Relaxed surfaces of GeBi2Te4 (R-3m)

Miller indices refer to the conventional cell with roughly a = 4.3 Å, c = 41.3 Å. A slab's termination, or an adsorbate's site, needn't be the most stable one. Unless it was free, the lattice is the bulk crystal's, which may come from another functional.

A (0001) slab (2 Bi, 1 Ge and 4 Te atoms), relaxed in r2SCAN+rVV10:
7
Lattice="4.3354 0 0 -2.1677 3.7545 0 0 0 25.423" pbc="T T F"
Te 0 0 7.234
Bi 0 2.503 8.965
Te 2.168 1.252 11.059
Ge 0 0 12.712
Te 0 2.503 14.364
Bi 2.168 1.252 16.458
Te 0 0 18.189
